Relaxed structures: P63/mmc Ti2AlN(0001) on P-3m1 ZrTe2(0001)

7 cells of Ti2AlN(0001) on 4 of ZrTe2(0001), with [1-540] along [11-20]; the film is strained by +1.3% and +1.3% in the plane and −0.7% along its normal. The learned potential PET-MAD placed the film on the substrate, for up to three pairs of terminations. DFT then relaxed up to 6 Å on each side of the interface, with the rest of the substrate held and the rest of the film rigid, and the same atoms of each slab alone.

The interface (14 Al, 14 N, 16 Te, 28 Ti and 8 Zr atoms), relaxed in r2SCAN+rVV10:
80
Lattice="7.977 0 0 -3.9885 6.9083 0 0 0 38.4" pbc="T T F"
Te 1.988 1.147 7.291
Te 5.976 1.147 7.291
Te -0.006 4.601 7.291
Te 3.982 4.601 7.291
Zr 1.981 3.439 9.059
Zr 5.97 3.439 9.059
Zr -0.013 6.893 9.059
Zr 3.975 6.893 9.059
Te -0.012 2.299 10.821
Te 3.977 2.299 10.821
Te -2.006 5.753 10.821
Te 1.982 5.753 10.821
Te 5.926 1.127 13.983
Te 1.958 1.163 13.986
Te 0.016 4.647 14.006
Te 3.934 4.666 13.998
Zr 5.955 3.464 15.628
Zr -0.04 0.101 15.742
Zr 1.988 3.439 15.727
Zr 3.904 0.027 15.754
Te 4.109 2.297 17.562
Te -0.067 2.48 17.562
Te -2.158 5.671 17.559
Te 1.96 5.766 17.684
Ti 5.945 3.492 19.767
Ti 5.352 0.54 19.924
Ti 0.829 4.426 19.935
Ti 3.709 5.491 19.923
Ti 0.249 1.501 20.014
Ti 3.09 2.511 20.011
Ti -1.438 6.456 19.998
N 7.079 0.192 21.064
N 1.973 1.18 21.103
N 4.812 2.188 21.064
N -0.32 3.14 21.074
N 2.545 4.165 21.062
N -2.569 5.127 21.063
N 0.272 6.102 21.059
Ti 3.695 0.841 22.247
Ti 6.516 1.847 22.21
Ti 4.269 3.821 22.211
Ti -0.874 4.781 22.206
Ti 1.976 5.788 22.215
Ti -3.161 6.766 22.248
Ti 1.411 2.834 22.255
Al 5.394 0.518 24.451
Al 0.266 1.505 24.451
Al 3.115 2.492 24.451
Al 5.964 3.478 24.451
Al 0.836 4.465 24.451
Al 3.685 5.452 24.451
Al -1.443 6.439 24.451
Ti 3.684 0.845 26.648
Ti 6.533 1.832 26.648
Ti 1.405 2.818 26.648
Ti 4.254 3.805 26.648
Ti -0.874 4.792 26.648
Ti 1.975 5.779 26.648
Ti -3.154 6.766 26.648
N 7.103 0.186 27.789
N 1.975 1.173 27.789
N 4.824 2.16 27.789
N -0.304 3.147 27.789
N 2.545 4.134 27.789
N -2.583 5.121 27.789
N 0.265 6.108 27.789
Ti 5.395 0.513 28.95
Ti 0.267 1.5 28.95
Ti 3.116 2.487 28.95
Ti 5.965 3.474 28.95
Ti 0.837 4.46 28.95
Ti 3.686 5.447 28.95
Ti -1.443 6.434 28.95
Al 3.691 0.839 31.168
Al 6.54 1.826 31.168
Al 1.412 2.813 31.168
Al 4.261 3.8 31.168
Al -0.867 4.787 31.168
Al 1.982 5.774 31.168
Al -3.146 6.76 31.168

The strained slab of P63/mmc Ti2AlN(0001) alone (14 Al, 14 N and 28 Ti atoms), relaxed in r2SCAN+rVV10:
56
Lattice="7.977 0 0 -3.9885 6.9083 0 0 0 25.6" pbc="T T F"
Ti 5.369 0.549 7.187
Ti 0.241 1.536 7.187
Ti 3.09 2.522 7.187
Ti 5.939 3.509 7.188
Ti 0.811 4.496 7.188
Ti 3.66 5.483 7.188
Ti -1.469 6.47 7.188
N 7.088 0.216 8.299
N 1.96 1.203 8.299
N 4.808 2.19 8.299
N -0.32 3.177 8.299
N 2.529 4.164 8.299
N -2.599 5.151 8.299
N 0.25 6.138 8.299
Ti 3.675 0.874 9.454
Ti 6.524 1.861 9.454
Ti 1.396 2.848 9.454
Ti 4.245 3.835 9.454
Ti -0.884 4.822 9.454
Ti 1.966 5.809 9.454
Ti -3.163 6.796 9.454
Al 5.381 0.539 11.682
Al 0.253 1.526 11.682
Al 3.102 2.513 11.682
Al 5.951 3.5 11.682
Al 0.823 4.487 11.682
Al 3.672 5.474 11.682
Al -1.456 6.461 11.682
Ti 3.671 0.866 13.878
Ti 6.52 1.853 13.878
Ti 1.392 2.84 13.878
Ti 4.241 3.827 13.878
Ti -0.887 4.814 13.878
Ti 1.962 5.801 13.878
Ti -3.166 6.787 13.878
N 7.09 0.208 15.019
N 1.962 1.195 15.019
N 4.811 2.182 15.019
N -0.317 3.169 15.019
N 2.532 4.155 15.019
N -2.596 5.142 15.019
N 0.253 6.129 15.019
Ti 5.382 0.534 16.18
Ti 0.254 1.521 16.18
Ti 3.103 2.508 16.18
Ti 5.952 3.495 16.18
Ti 0.824 4.482 16.18
Ti 3.673 5.469 16.18
Ti -1.455 6.456 16.18
Al 3.678 0.86 18.399
Al 6.527 1.847 18.399
Al 1.399 2.834 18.399
Al 4.248 3.821 18.399
Al -0.88 4.808 18.399
Al 1.969 5.795 18.399
Al -3.159 6.782 18.399

The interface (14 Al, 14 N, 16 Te, 28 Ti and 8 Zr atoms), relaxed in r2SCAN+rVV10:
80
Lattice="7.977 0 0 -3.9885 6.9083 0 0 0 38.4" pbc="T T F"
Te 1.988 1.147 7.191
Te 5.976 1.147 7.191
Te -0.006 4.601 7.191
Te 3.982 4.601 7.191
Zr 1.981 3.439 8.96
Zr 5.97 3.439 8.96
Zr -0.013 6.893 8.96
Zr 3.975 6.893 8.96
Te -0.012 2.299 10.722
Te 3.977 2.299 10.722
Te -2.006 5.753 10.722
Te 1.982 5.753 10.722
Te 1.981 1.135 13.848
Te 5.997 1.143 13.918
Te -0.031 4.61 13.926
Te 3.975 4.562 13.925
Zr 0.021 0.001 15.62
Zr 3.933 0.032 15.624
Zr 1.959 3.399 15.618
Zr 5.958 3.445 15.671
Te 1.976 5.745 17.361
Te -0.051 2.234 17.535
Te 3.919 2.344 17.539
Te -1.945 5.755 17.54
Al 3.731 0.851 20.095
Al 6.546 1.807 20.126
Al 1.354 2.792 20.094
Al 4.273 3.742 20.121
Al -0.886 4.747 20.119
Al 1.97 5.732 20.057
Al -3.123 6.679 20.09
Ti 7.116 0.14 22.213
Ti 1.984 1.123 22.213
Ti 2.555 4.074 22.216
Ti 0.268 6.061 22.223
Ti 4.835 2.112 22.259
Ti -0.298 3.1 22.257
Ti -2.577 5.072 22.253
N 5.401 0.47 23.41
N 0.27 1.455 23.409
N 3.116 2.443 23.408
N 5.967 3.432 23.425
N 0.839 4.421 23.41
N 3.684 5.405 23.41
N -1.44 6.392 23.408
Ti 1.975 5.74 24.544
Ti -3.156 6.734 24.55
Ti 3.68 0.805 24.555
Ti 6.532 1.789 24.556
Ti 1.41 2.781 24.552
Ti 4.25 3.77 24.557
Ti -0.874 4.758 24.556
Al 7.108 0.139 26.768
Al 1.98 1.126 26.768
Al 4.829 2.113 26.768
Al -0.3 3.1 26.768
Al 2.55 4.087 26.768
Al -2.579 5.074 26.768
Al 0.27 6.061 26.768
Ti 3.687 0.797 28.987
Ti 6.536 1.784 28.987
Ti 1.408 2.771 28.987
Ti 4.256 3.758 28.987
Ti -0.872 4.745 28.987
Ti 1.977 5.731 28.987
Ti -3.151 6.718 28.987
N 5.395 0.47 30.114
N 0.267 1.457 30.114
N 3.116 2.444 30.114
N 5.965 3.431 30.114
N 0.837 4.418 30.114
N 3.685 5.405 30.114
N -1.443 6.391 30.114
Ti 7.105 0.138 31.247
Ti 1.977 1.125 31.247
Ti 4.826 2.112 31.247
Ti -0.302 3.099 31.247
Ti 2.546 4.086 31.247
Ti -2.582 5.073 31.247
Ti 0.267 6.06 31.247

The strained slab of P63/mmc Ti2AlN(0001) alone (14 Al, 14 N and 28 Ti atoms), relaxed in r2SCAN+rVV10:
56
Lattice="7.977 0 0 -3.9885 6.9083 0 0 0 25.6" pbc="T T F"
Al 3.697 0.799 7.192
Al 6.546 1.786 7.191
Al 1.418 2.773 7.191
Al 4.267 3.76 7.191
Al -0.861 4.746 7.191
Al 1.988 5.733 7.191
Al -3.141 6.72 7.191
Ti 7.112 0.135 9.391
Ti 1.984 1.122 9.391
Ti 4.833 2.108 9.391
Ti -0.295 3.095 9.391
Ti 2.553 4.082 9.391
Ti -2.575 5.069 9.391
Ti 0.274 6.056 9.391
N 5.397 0.467 10.563
N 0.269 1.454 10.563
N 3.118 2.441 10.563
N 5.967 3.428 10.563
N 0.839 4.415 10.563
N 3.688 5.402 10.563
N -1.44 6.389 10.563
Ti 3.686 0.804 11.709
Ti 6.535 1.791 11.709
Ti 1.407 2.778 11.71
Ti 4.256 3.765 11.709
Ti -0.872 4.752 11.709
Ti 1.977 5.739 11.709
Ti -3.151 6.726 11.709
Al 7.11 0.136 13.92
Al 1.982 1.123 13.92
Al 4.83 2.109 13.92
Al -0.298 3.096 13.92
Al 2.551 4.083 13.92
Al -2.577 5.07 13.92
Al 0.272 6.057 13.92
Ti 3.689 0.793 16.139
Ti 6.538 1.78 16.139
Ti 1.409 2.767 16.139
Ti 4.258 3.754 16.139
Ti -0.87 4.741 16.139
Ti 1.979 5.728 16.139
Ti -3.149 6.715 16.139
N 5.397 0.466 17.267
N 0.269 1.453 17.267
N 3.117 2.44 17.267
N 5.966 3.427 17.267
N 0.838 4.414 17.267
N 3.687 5.401 17.267
N -1.441 6.388 17.267
Ti 7.107 0.134 18.399
Ti 1.979 1.121 18.399
Ti 4.827 2.108 18.399
Ti -0.301 3.095 18.399
Ti 2.548 4.082 18.399
Ti -2.58 5.069 18.399
Ti 0.269 6.056 18.399
